Relaxed surfaces of CuZr4Se4S4 (F-43m)

Miller indices refer to the conventional cell with roughly a = 10.8 Å. A slab's termination, or an adsorbate's site, needn't be the most stable one. Unless it was free, the lattice is the bulk crystal's, which may come from another functional.

A (100) slab with O added as an adsorbate (Cu2OS8Se8Zr8), relaxed in RPBE with the first 13 atoms held:
27
Lattice="7.7322 0 0 0 7.7322 0 0 0 23.2735" pbc="T T F"
Se 2.102 0 6.073
Se 5.63 0 6.073
S 2.158 3.866 6.482
S 5.575 3.866 6.482
Zr 3.866 1.934 6.738
Zr 3.866 5.798 6.738
Cu 0 0 7.27
Se 0 1.947 8.96
Se 0 5.785 8.96
Zr 1.932 3.866 9.081
Zr 5.8 3.866 9.081
S 3.866 2.063 9.157
S 3.866 5.669 9.157
S 1.731 0 11.674
S 5.934 0 11.695
Se 5.825 3.866 11.716
Se 1.938 3.866 11.767
Zr 0.065 1.801 11.899
Zr 0.065 5.932 11.899
Cu 3.955 3.866 13.396
Zr 5.629 0 14.178
S 7.557 1.795 14.334
S 7.557 5.937 14.334
Se 3.887 1.84 14.705
Se 3.887 5.893 14.705
Zr 1.798 0 14.949
O 1.543 0 16.679
